Relaxed structures: Ia-3 Gd2O3(110) on Cc Ga2Se3(010)

2 cells of Gd2O3(110) on 4 of Ga2Se3(010), with [001] along [10-1]; the film is strained by +2.6% and +1.1% in the plane and −1.2% along its normal. The learned potential PET-MAD placed the film on the substrate, for up to three pairs of terminations. DFT then relaxed up to 6 Å on each side of the interface, with the rest of the substrate held and the rest of the film rigid, and the same atoms of each slab alone.

The interface (64 Ga, 80 Gd, 120 O and 96 Se atoms), relaxed in r2SCAN+rVV10:
360
Lattice="-8.7997 6.3271 0 -9.0316 -12.6542 0 0 0 53.76" pbc="T T F"
Se -13.489 -7.317 6.67
Se -6.831 -7.317 6.67
Se -8.973 -0.99 6.67
Se -2.316 -0.99 6.67
Se -8.915 -10.363 6.822
Se -11.057 -4.035 6.822
Se -4.399 -4.035 6.822
Se -6.541 2.292 6.822
Ga -11.541 -6.254 7.277
Ga -4.883 -6.254 7.277
Ga -7.025 0.074 7.277
Ga -0.367 0.074 7.277
Ga -14.409 -6.576 8.738
Ga -7.751 -6.576 8.738
Se -14.54 -4.092 8.655
Se -7.882 -4.092 8.655
Ga -9.893 -0.249 8.738
Ga -3.235 -0.249 8.738
Se -10.024 2.235 8.655
Se -3.367 2.235 8.655
Ga -10.087 -9.674 8.758
Ga -12.229 -3.347 8.758
Ga -5.571 -3.347 8.758
Ga -7.713 2.98 8.758
Se -10.116 -7.245 8.943
Se -12.258 -0.918 8.943
Se -5.601 -0.918 8.943
Se -7.743 5.409 8.943
Ga -13.419 -9.49 10.681
Ga -15.561 -3.163 10.681
Ga -8.903 -3.163 10.681
Ga -11.045 3.164 10.681
Se -8.989 -10.542 10.772
Se -13.344 -7.161 10.754
Se -6.686 -7.161 10.754
Se -11.131 -4.215 10.772
Se -4.473 -4.215 10.772
Se -8.828 -0.834 10.754
Se -2.171 -0.834 10.754
Se -6.615 2.112 10.772
Se -16.639 -7.157 12.635
Se -9.981 -7.157 12.635
Se -14.466 -4.217 12.615
Se -7.808 -4.217 12.615
Se -12.123 -0.83 12.635
Se -5.466 -0.83 12.635
Se -9.95 2.11 12.615
Se -3.293 2.11 12.615
Ga -10.11 -9.489 12.679
Ga -12.251 -3.162 12.679
Ga -5.594 -3.162 12.679
Ga -7.736 3.166 12.679
Se -13.479 -7.228 14.497
Se -6.821 -7.228 14.497
Se -8.963 -0.901 14.497
Se -2.306 -0.901 14.497
Ga -11.136 -6.52 14.572
Ga -15.536 -3.356 14.644
Ga -8.878 -3.356 14.644
Ga -13.278 -0.192 14.572
Ga -6.62 -0.192 14.572
Ga -11.02 2.971 14.644
Ga -4.362 2.971 14.644
Ga -8.762 6.135 14.572
Se -9.079 -10.391 14.719
Se -11.221 -4.064 14.719
Se -4.564 -4.064 14.719
Se -6.705 2.263 14.719
Ga -14.509 -6.325 16.537
Ga -7.852 -6.325 16.537
Ga -9.993 0.002 16.537
Ga -3.336 0.002 16.537
Se -12.239 -10.321 16.581
Se -10.066 -7.38 16.601
Se -14.381 -3.994 16.581
Se -7.723 -3.994 16.581
Se -12.208 -1.053 16.601
Se -5.551 -1.053 16.601
Se -9.865 2.333 16.581
Se -7.692 5.274 16.601
Se -13.395 -7.38 18.448
Se -6.737 -7.38 18.448
Se -8.879 -1.053 18.448
Se -2.222 -1.053 18.448
Se -8.91 -10.321 18.468
Ga -11.181 -6.325 18.512
Ga -4.523 -6.325 18.512
Se -11.052 -3.994 18.468
Se -4.395 -3.994 18.468
Ga -6.665 0.002 18.512
Ga -0.007 0.002 18.512
Se -6.537 2.333 18.468
Se -14.55 -4.064 20.33
Se -7.892 -4.064 20.33
Se -10.034 2.263 20.33
Se -3.377 2.263 20.33
Ga -10.065 -9.683 20.405
Ga -12.207 -3.356 20.405
Ga -5.549 -3.356 20.405
Ga -7.691 2.971 20.405
Ga -14.465 -6.52 20.477
Ga -7.807 -6.52 20.477
Ga -9.949 -0.192 20.477
Ga -3.291 -0.192 20.477
Se -10.15 -7.228 20.552
Se -12.292 -0.901 20.552
Se -5.635 -0.901 20.552
Se -7.776 5.426 20.552
Se -8.995 -10.544 22.434
Ga -6.781 -9.489 22.37
Se -13.31 -7.157 22.414
Se -6.652 -7.157 22.414
Se -11.137 -4.217 22.434
Se -4.479 -4.217 22.434
Ga -8.923 -3.162 22.37
Ga -2.265 -3.162 22.37
Se -8.794 -0.83 22.414
Se -2.137 -0.83 22.414
Se -6.621 2.11 22.434
Ga -4.407 3.166 22.37
Se -12.179 -0.835 24.24
Se -5.508 -0.844 24.16
Ga -10.102 -9.49 24.342
Se -16.648 -7.173 24.276
Se -9.946 -7.178 24.28
Se -14.459 -4.221 24.267
Se -7.815 -4.209 24.299
Ga -12.242 -3.161 24.348
Ga -5.596 -3.156 24.331
Se -9.947 2.109 24.294
Se -3.276 2.084 24.253
Ga -7.717 3.164 24.366
Ga -11.206 -6.623 26.175
Ga -15.543 -3.33 26.246
Se -2.304 -0.831 26.245
Ga -6.49 -0.258 26.191
Ga -13.3 -0.217 26.193
Ga -11.053 3.086 26.222
Ga -4.343 3.101 26.191
Ga -8.932 -3.273 26.255
Se -8.924 -0.832 26.275
Ga -8.715 6.079 26.258
Se -9.037 -10.422 26.391
Se -13.509 -7.204 26.385
Se -6.858 -7.202 26.412
Se -11.203 -4.11 26.356
Se -4.551 -4.078 26.364
Se -6.636 2.208 26.382
Se -12.127 -10.306 28.095
Se -14.27 -4.01 28.128
Se -7.699 -3.938 28.19
Se -12.268 -1.1 28.182
Se -5.545 -1.11 28.194
Se -9.965 2.371 28.229
Se -10.223 -7.332 28.287
Ga -10.172 -0.005 28.27
Se -7.84 5.178 28.299
Ga -8.153 -6.239 28.421
Ga -3.442 0.01 28.379
Ga -15.154 -6.021 29.037
O -2.517 -0.578 29.902
O -9.525 -0.42 29.938
O -7.487 -6.719 30.094
Gd -5.093 3.189 30.107
O -9.621 -10.083 30.235
O -13.967 -6.998 30.151
Gd -5.188 -6.39 30.243
Gd -7.557 -9.169 30.271
Gd -11.892 -5.821 30.304
Gd -3.121 -2.854 30.313
Gd -7.275 0.464 30.315
O -11.108 -3.838 30.372
O -5.12 0.967 30.429
Gd -9.419 -12.216 30.5
O -16.022 -5.085 30.475
O -7.137 2.8 30.535
O -4.829 -4.196 30.584
Gd -9.157 -2.695 30.558
O -14.324 -2.201 30.877
O -7.193 -1.619 30.908
O -10.538 2.583 31.733
O -10.67 -6.932 31.753
O -12.841 -9.687 31.874
Gd -12.503 -2.778 31.902
O -12.607 -0.355 31.908
Gd -3.673 0.398 31.896
O -8.086 -4.098 32.025
Gd -10.569 -9.28 32.052
Gd -6.056 -2.99 32.107
Gd -10.407 0.254 32.101
O -8.037 5.469 32.057
Gd -14.997 -6.147 32.186
O -12.916 -5.099 32.206
O -3.928 -1.878 32.168
O -8.337 -8.643 32.33
Gd -8.51 -6.303 32.317
Gd -8.337 3.197 32.321
O -10.251 -2.005 32.417
O -8.223 0.843 32.36
O -1.515 1.006 32.4
Gd -11.771 -6.349 33.778
O -16.06 -5.005 33.819
Gd -2.853 -3.161 33.776
O -4.704 0.807 33.832
O -13.562 -2.366 33.873
O -7.146 -1.875 33.901
O -13.997 -7.204 33.956
O -6.952 -6.655 33.992
Gd -4.664 -6.302 34.002
O -5.04 -4.037 33.983
Gd -9.03 -3.143 34.003
Gd -0.163 -0.005 34.003
O -6.845 2.838 34.048
Gd -4.585 3.186 34.007
O -11.383 -8.561 34.143
O -9.669 -5.432 34.115
O -11.236 0.935 34.117
Gd -7.027 -9.039 34.173
Gd -6.957 0.41 34.204
O -9.584 4.097 34.173
O -10.457 -2.26 35.545
O -1.541 0.903 35.545
Gd -14.784 -5.88 35.63
O -12.499 -5.264 35.637
Gd -5.868 -2.717 35.63
O -3.583 -2.101 35.637
O -8.626 -8.434 35.76
O -8.511 1.056 35.76
Gd -8.273 -6.107 35.856
Gd -12.671 -2.943 35.858
Gd -3.755 0.221 35.858
Gd -8.157 3.383 35.856
O -16.832 -6.941 35.956
O -7.916 -3.778 35.956
Gd -10.675 -9.495 36.084
O -12.844 -0.621 36.079
Gd -10.559 -0.005 36.084
O -3.929 2.543 36.079
O -14.886 -3.624 36.17
O -5.971 -0.46 36.17
Gd -9.505 -3.154 37.502
Gd -0.59 0.009 37.502
O -14.081 -6.81 37.574
O -6.882 -6.816 37.566
O -5.165 -3.647 37.574
O -6.766 2.675 37.566
Gd -7.507 -9.062 37.727
Gd -11.88 -5.917 37.732
O -9.604 -5.552 37.673
Gd -2.964 -2.753 37.732
Gd -7.391 0.428 37.727
O -9.488 3.939 37.673
O -11.496 -8.191 37.788
O -11.38 1.299 37.788
O -9.441 -10.369 37.892
O -11.76 -3.517 37.887
O -9.325 -0.878 37.892
O -2.845 -0.353 37.887
Gd -13.704 -9.055 37.959
Gd -4.788 -5.891 37.959
O -15.021 -3.79 39.291
O -6.106 -0.627 39.291
O -17.176 -6.675 39.375
Gd -8.098 -5.903 39.37
O -8.261 -3.512 39.375
Gd -7.982 3.587 39.37
O -12.492 -0.865 39.511
O -3.576 2.298 39.511
Gd -10.529 -9.27 39.602
Gd -14.933 -6.105 39.601
Gd -6.017 -2.941 39.601
Gd -10.413 0.221 39.602
O -8.454 -8.182 39.692
O -8.338 1.308 39.692
O -12.688 -5.537 39.83
Gd -12.849 -3.145 39.832
O -3.772 -2.374 39.83
Gd -3.933 0.018 39.832
O -14.842 -8.422 39.913
O -5.926 -5.258 39.913
Gd -7.358 -9.484 41.245
Gd -7.242 0.007 41.245
O -11.617 -8.171 41.312
O -9.185 -5.53 41.317
O -11.502 1.32 41.312
O -9.069 3.96 41.317
O -9.565 -10.348 41.414
O -9.449 -0.857 41.414
Gd -4.638 -6.314 41.476
O -11.344 -3.496 41.53
Gd -9.065 -3.131 41.473
O -2.429 -0.332 41.53
Gd -0.149 0.032 41.473
Gd -4.522 3.177 41.476
O -15.781 -5.401 41.63
O -14.064 -2.232 41.637
O -6.865 -2.238 41.63
O -5.148 0.932 41.637
Gd -11.437 -5.894 41.701
Gd -2.521 -2.73 41.701
O -6.036 -5.414 42.98
O -5.92 4.076 42.98
Gd -10.376 -9.025 43.069
O -8.093 -8.408 43.056
Gd -10.26 0.466 43.069
O -7.977 1.082 43.056
O -13.032 -5.273 43.221
O -4.116 -2.109 43.221
Gd -8.265 -6.11 43.271
Gd -12.663 -2.946 43.283
Gd -3.748 0.218 43.283
Gd -8.15 3.381 43.271
O -12.402 -10.114 43.365
O -12.286 -0.624 43.365
Gd -15.058 -6.37 43.482
O -8.425 -3.81 43.536
Gd -6.143 -3.206 43.482
O -8.309 5.68 43.536
O -10.48 -6.752 43.614
O -10.364 2.738 43.614
O -9.613 -10.011 44.939
Gd -5.043 -6.359 44.934
O -9.497 -0.52 44.939
Gd -4.927 3.132 44.934
O -11.252 -3.639 45.004
O -13.982 -2.358 45.031
O -2.337 -0.476 45.004
O -5.067 0.805 45.031
Gd -7.425 -9.09 45.149
Gd -7.309 0.4 45.149
O -7.322 -6.724 45.242
Gd -11.905 -5.859 45.244
O -15.875 -5.069 45.233
Gd -2.989 -2.696 45.244
O -6.959 -1.905 45.233
O -7.206 2.766 45.242
O -13.816 -7.208 45.322
O -4.901 -4.045 45.322
Gd -9.257 -12.308 45.513
Gd -9.141 -2.817 45.513
O -12.646 -9.887 46.62
O -10.531 -6.94 46.597
O -12.53 -0.396 46.62
O -10.415 2.55 46.597
Gd -12.384 -2.696 46.663
Gd -3.469 0.467 46.663
Gd -10.475 -9.356 46.814
Gd -14.895 -6.129 46.8
Gd -5.979 -2.966 46.8
Gd -10.359 0.135 46.814
O -13.156 -4.807 46.931
O -7.897 -4.197 46.871
O -4.241 -1.643 46.931
O -7.781 5.294 46.871
Gd -8.517 -6.422 46.976
Gd -8.402 3.069 46.976
O -8.297 -8.599 47.119
O -8.181 0.891 47.119
O -10.466 -11.523 47.187
O -10.35 -2.032 47.187

The strained slab of Ia-3 Gd2O3(110) alone (80 Gd and 120 O atoms), relaxed in r2SCAN+rVV10:
200
Lattice="-8.7997 6.3271 0 -9.0316 -12.6542 0 0 0 30.24" pbc="T T F"
O -9.631 -9.883 6.53
O -9.515 -0.393 6.53
Gd -5.202 -6.356 6.612
O -11.074 -3.838 6.637
O -2.159 -0.674 6.637
Gd -5.086 3.134 6.612
O -14.025 -2.273 6.683
O -5.109 0.891 6.683
Gd -7.492 -9.083 6.807
O -13.67 -7.289 6.825
Gd -11.913 -5.867 6.823
O -4.754 -4.125 6.825
Gd -2.997 -2.703 6.823
Gd -7.376 0.408 6.807
O -7.274 -6.682 6.892
O -7.158 2.809 6.892
Gd -9.325 -12.081 6.976
O -15.984 -4.904 6.981
Gd -9.209 -2.59 6.976
O -7.069 -1.74 6.981
O -10.596 -6.914 8.155
Gd -12.498 -2.763 8.192
Gd -3.583 0.401 8.192
O -10.48 2.577 8.155
O -12.792 -9.856 8.304
O -12.676 -0.365 8.304
Gd -14.957 -6.172 8.425
O -8.102 -4.025 8.443
Gd -6.041 -3.008 8.425
O -7.986 5.465 8.443
Gd -10.536 -9.239 8.469
Gd -10.42 0.251 8.469
O -12.848 -5.056 8.59
O -3.932 -1.892 8.59
Gd -8.436 -6.266 8.749
Gd -8.32 3.225 8.749
O -10.414 -11.523 8.815
O -8.311 -8.664 8.803
O -10.298 -2.032 8.815
O -8.195 0.827 8.803
Gd -11.757 -6.342 10.204
O -16.022 -5.027 10.239
Gd -2.841 -3.178 10.204
O -13.569 -2.394 10.208
O -7.106 -1.864 10.239
O -4.653 0.769 10.208
O -13.954 -7.205 10.351
O -6.927 -6.659 10.445
Gd -4.666 -6.312 10.409
O -5.038 -4.042 10.351
Gd -9.013 -3.148 10.405
Gd -0.098 0.016 10.405
O -6.812 2.831 10.445
Gd -4.55 3.178 10.409
O -11.364 -8.55 10.544
O -11.248 0.941 10.544
Gd -7.015 -9.085 10.617
O -9.672 -5.397 10.567
Gd -6.899 0.406 10.617
O -9.556 4.093 10.567
O -10.439 -2.271 11.944
O -1.523 0.893 11.944
Gd -14.766 -5.891 12.029
O -12.481 -5.275 12.035
Gd -5.85 -2.727 12.029
O -3.565 -2.112 12.035
O -8.608 -8.445 12.158
O -8.492 1.046 12.158
Gd -8.255 -6.118 12.255
Gd -12.653 -2.953 12.257
Gd -3.737 0.21 12.257
Gd -8.139 3.373 12.255
O -16.814 -6.952 12.354
O -7.898 -3.788 12.354
Gd -10.657 -9.506 12.482
O -12.826 -0.631 12.477
Gd -10.541 -0.015 12.482
O -3.911 2.532 12.477
O -14.868 -3.634 12.568
O -5.952 -0.471 12.568
Gd -9.487 -3.165 13.9
Gd -0.572 -0.002 13.9
O -14.063 -6.821 13.972
O -6.864 -6.827 13.964
O -5.147 -3.657 13.972
O -6.748 2.664 13.964
Gd -7.489 -9.073 14.125
Gd -11.862 -5.927 14.13
O -9.586 -5.562 14.071
Gd -2.946 -2.764 14.13
Gd -7.373 0.418 14.125
O -9.47 3.929 14.071
O -11.478 -8.202 14.187
O -11.362 1.289 14.187
O -9.423 -10.38 14.29
O -11.742 -3.528 14.285
O -9.307 -0.889 14.29
O -2.827 -0.364 14.285
Gd -13.686 -9.065 14.357
Gd -4.77 -5.902 14.357
O -15.003 -3.801 15.689
O -6.088 -0.637 15.689
O -17.158 -6.686 15.773
Gd -8.08 -5.914 15.768
O -8.243 -3.522 15.773
Gd -7.964 3.577 15.768
O -12.474 -0.876 15.909
O -3.558 2.288 15.909
Gd -10.511 -9.281 16
Gd -14.915 -6.115 15.999
Gd -5.999 -2.952 15.999
Gd -10.395 0.21 16
O -8.435 -8.193 16.09
O -8.32 1.298 16.09
O -12.67 -5.548 16.228
Gd -12.831 -3.156 16.23
O -3.754 -2.384 16.228
Gd -3.915 0.008 16.23
O -14.824 -8.432 16.311
O -5.908 -5.269 16.311
Gd -7.34 -9.495 17.643
Gd -7.224 -0.004 17.643
O -11.599 -8.181 17.71
O -9.167 -5.541 17.715
O -11.484 1.309 17.71
O -9.051 3.95 17.715
O -9.547 -10.358 17.812
O -9.431 -0.867 17.812
Gd -4.62 -6.324 17.874
O -11.326 -3.506 17.929
Gd -9.046 -3.142 17.871
O -2.411 -0.343 17.929
Gd -0.131 0.022 17.871
Gd -4.504 3.166 17.874
O -15.762 -5.412 18.028
O -14.046 -2.242 18.035
O -6.847 -2.248 18.028
O -5.13 0.921 18.035
Gd -11.418 -5.904 18.099
Gd -2.503 -2.741 18.099
O -6.018 -5.425 19.378
O -5.902 4.066 19.378
Gd -10.358 -9.035 19.468
O -8.075 -8.419 19.454
Gd -10.242 0.455 19.468
O -7.959 1.072 19.454
O -13.014 -5.283 19.619
O -4.098 -2.12 19.619
Gd -8.248 -6.121 19.669
Gd -12.645 -2.956 19.681
Gd -3.73 0.207 19.681
Gd -8.132 3.37 19.669
O -12.384 -10.125 19.763
O -12.268 -0.634 19.763
Gd -15.04 -6.38 19.88
O -8.407 -3.821 19.935
Gd -6.125 -3.217 19.88
O -8.291 5.67 19.935
O -10.463 -6.763 20.012
O -10.347 2.728 20.012
O -9.595 -10.022 21.337
Gd -5.025 -6.37 21.332
O -9.479 -0.531 21.337
Gd -4.909 3.121 21.332
O -11.234 -3.65 21.402
O -13.964 -2.369 21.429
O -2.318 -0.486 21.402
O -5.049 0.795 21.429
Gd -7.407 -9.101 21.547
Gd -7.291 0.39 21.547
O -7.304 -6.735 21.64
Gd -11.887 -5.87 21.643
O -15.857 -5.079 21.631
Gd -2.971 -2.706 21.643
O -6.941 -1.916 21.631
O -7.188 2.756 21.64
O -13.799 -7.219 21.72
O -4.883 -4.055 21.72
Gd -9.239 -12.318 21.912
Gd -9.123 -2.828 21.912
O -12.628 -9.897 23.018
O -10.513 -6.951 22.995
O -12.512 -0.407 23.018
O -10.397 2.54 22.995
Gd -12.366 -2.707 23.061
Gd -3.451 0.457 23.061
Gd -10.457 -9.367 23.213
Gd -14.877 -6.14 23.198
Gd -5.961 -2.977 23.198
Gd -10.341 0.124 23.213
O -13.139 -4.817 23.329
O -7.879 -4.207 23.269
O -4.223 -1.654 23.329
O -7.763 5.283 23.269
Gd -8.499 -6.432 23.375
Gd -8.383 3.058 23.375
O -8.279 -8.61 23.517
O -8.163 0.881 23.517
O -10.448 -11.534 23.585
O -10.332 -2.043 23.585
